Relaxed point defects in TaSSe (R3m)

Each is one defect in a periodic cell, named by the atoms that it adds and removes. Nearby atoms may have rearranged, and its site needn't be the most stable one. Unless it was free, the lattice is the bulk crystal's, which may come from another functional.

One interstitial Li atom (LiS6Se6Ta6, net moment 0.9 μB), relaxed in r2SCAN with the lattice free:
19
Lattice="5.1241 2.9582 -0.0003 -5.1241 2.9582 -0.0003 0 -7.8901 13.0314" pbc="T T T"
S -1.741 0.961 1.445
S 1.671 0.961 1.445
S -0.035 3.923 1.445
Li -0.035 -0.024 2.983
Se -1.757 -1.019 4.917
Se 1.686 -1.019 4.917
Se -0.035 1.963 4.917
Ta -1.743 -2.983 6.592
Ta 1.673 -2.983 6.592
Ta -0.035 -0.025 6.588
Se -3.453 -1.997 8.25
Se -0.035 -1.994 8.251
Se 3.383 -1.997 8.25
S -3.446 -3.967 11.426
S -0.035 -3.976 11.426
S 3.376 -3.967 11.426
Ta -1.743 -4.956 12.944
Ta 1.673 -4.956 12.944
Ta -0.035 -1.998 12.919
